Relaxed structures: PtAl with Sb on 1 of 12 Al sites

The cell and atoms relaxed within their starting symmetry. The learned potential PET-MAD chose the sites of any additives.

The crystal (Al11Pt12Sb), relaxed in r2SCAN:
{"group": "P3", "cell": {"a": 6.946, "c": 8.573}, "sites": [["Al", "1a", 0, 0, 0.1759], ["Al", "1b", "1/3", "2/3", 0.8478], ["Al", "3d", 0.1104, 0.3963, 0.3813], ["Al", "3d", 0.2633, 0.0374, 0.7242], ["Al", "3d", 0.4353, 0.0592, 0.0506], ["Pt", "1a", 0, 0, 0.4932], ["Pt", "1b", "1/3", "2/3", 0.1571], ["Pt", "1c", "2/3", "1/3", 0.8335], ["Pt", "3d", 0.042, 0.7707, 0.9483], ["Pt", "3d", 0.0715, 0.6288, 0.6164], ["Pt", "3d", 0.3883, 0.2849, 0.2729], ["Sb", "1c", "2/3", "1/3", 0.5111]]}
